Relaxed structures: Pm-3m ErMg(110) on Pm-3m LaAlO3(110)

1 cell of ErMg(110) on 1 of LaAlO3(110), with [001] along [001]; the film is strained by +0.7% and +0.7% in the plane and −0.2% along its normal. The learned potential PET-MAD placed the film on the substrate, for up to three pairs of terminations. DFT then relaxed up to 6 Å on each side of the interface, with the rest of the substrate held and the rest of the film rigid, and the same atoms of each slab alone.

The interface (7 Al, 5 Er, 7 La, 5 Mg and 21 O atoms), relaxed in r2SCAN+rVV10:
45
Lattice="3.7748 0 0 0 5.3384 0 0 0 44.8" pbc="T T F"
O 1.888 4.324 7.179
O 0.001 2.528 8.08
La 0.001 5.275 8.144
Al 1.889 2.824 8.253
O 1.889 1.278 9.388
O 1.887 3.895 9.705
O 0 0.019 10.864
Al 1.888 0.003 10.863
La 3.773 2.647 10.889
O 1.888 1.38 12.157
O 1.89 4.064 12.272
La 0 0 13.54
O 0 2.669 13.54
Al 1.887 2.669 13.54
O 1.887 1.335 14.874
O 1.887 4.004 14.874
O 0 0 16.209
Al 1.887 0 16.209
La 0 2.669 16.209
O 1.887 1.335 17.543
O 1.887 4.004 17.543
La 0 0 18.878
O 0 2.669 18.878
Al 1.887 2.669 18.878
O 1.888 1.344 20.226
O 1.888 4.011 20.206
O 0 0.01 21.543
La 0 2.666 21.545
Al 1.888 5.332 21.552
O 1.888 1.321 22.921
O 1.888 3.973 22.861
La 0.001 0.038 24.232
Al 1.888 2.687 24.207
O 0.001 2.666 24.259
O 1.888 3.964 25.591
Er 0.001 2.866 26.62
Mg 1.889 0.221 26.982
Mg 1.889 3.019 29.445
Er 0.002 0.346 29.564
Mg 1.89 0.311 32.205
Er 0.002 2.981 32.205
Mg 1.89 2.981 34.846
Er 3.772 0.31 34.931
Er 0.001 2.97 37.453
Mg 1.888 0.302 37.61

The strained slab of Pm-3m ErMg(110) alone (5 Er and 5 Mg atoms), relaxed in r2SCAN+rVV10:
10
Lattice="3.7748 0 0 0 5.3384 0 0 0 24" pbc="T T F"
Mg 1.898 0.336 6.547
Er 0.011 3.005 6.894
Er 0.01 0.337 9.233
Mg 1.898 3.006 9.444
Mg 1.898 0.338 12.003
Er 0.011 3.007 12.003
Mg 1.898 3.007 14.644
Er 0.006 0.337 14.729
Er 0.01 2.997 17.251
Mg 1.896 0.329 17.408
